NiPtBi2 (P-3m1)

The starting structure is a guess, made by putting other elements into another crystal's structure, and relaxing or resizing it with learned potentials.

How was it computed?
We optimised the atoms and lattice with plane-wave r2SCAN in our DFT code, keeping the symmetry. We then ran the hybrid HSE06 (our DFT code) on the result. For comparison we relaxed it with PBEsol (our DFT code) and the machine-learned potential PET-OMat-S.

Computing times, on virtual CPUs of a shared AMD EPYC server
Method | k-points | One run
r2SCAN (our DFT code) | 10×10×7 | 35 s on 1 CPU
r2SCAN (VASP) | 10×10×7 | not given
PBEsol (our DFT code) | 10×10×7 | 27 s on 1 CPU
mBEEF (VASP) | 10×10×7 | not given
r2SCAN+rVV10 (our DFT code) | 10×10×7 | 27 s on 1 CPU
HSE06 (our DFT code) | 10×10×7 | 45 s on 6 CPUs
PET-OMat-S | n/a | under 1 s on 1 CPU
One run is the wall time to compute the 4-atom cell from scratch, at fixed geometry with those k-points, plus any analysis of its bands, orbitals and charges, which differs between methods.

The properties listed below are for a state with no moment on Ni. HSE06 tends to make a metal's bands too wide and its moments too large, so a GGA is often nearer to measurement. The density of states is a broadened average over interpolated bands, and can be 20% or more from the value at the Fermi level itself. The k-mesh alone can make changes of about 3% in the density of states, so its trend here is hardly resolved.

What does the calculation predict?
Property | r2SCAN | HSE06 | PBEsol | PET-OMat-S
Formation energy (eV/atom) | −0.131 | n/a | −0.160 | −0.142
Volume per atom (Å³) | 21.14 | n/a | 20.75 | 21.67
Bulk modulus (GPa) | n/a | n/a | 113 | 93
Density of states at E_F (states/eV per atom) | 0.53 | 0.46 | 0.54 | n/a
Shear modulus (GPa) | n/a | n/a | 37 | 31
Debye temperature from elasticity (K) | n/a | n/a | 203 | 187
Highest phonon at Γ (cm⁻¹) | n/a | n/a | 211 | 195

It has no band gap in r2SCAN, and the states at the Fermi level are mainly Bi p and Ni d. It has none in HSE06 either.

What is known of its stability?
At 0 K, PBEsol finds no imaginary vibration at the zone centre.

Where are the atoms?
The crystal is trigonal (P-3m1). Its primitive cell in extended XYZ format, in Å:
4
Lattice="4.2791 0 0 -2.1396 3.7058 0 0 0 5.3324" pbc="T T T"
Ni 0 0 0
Pt 0 0 2.666
Bi 0 2.471 1.257
Bi 2.14 1.235 4.075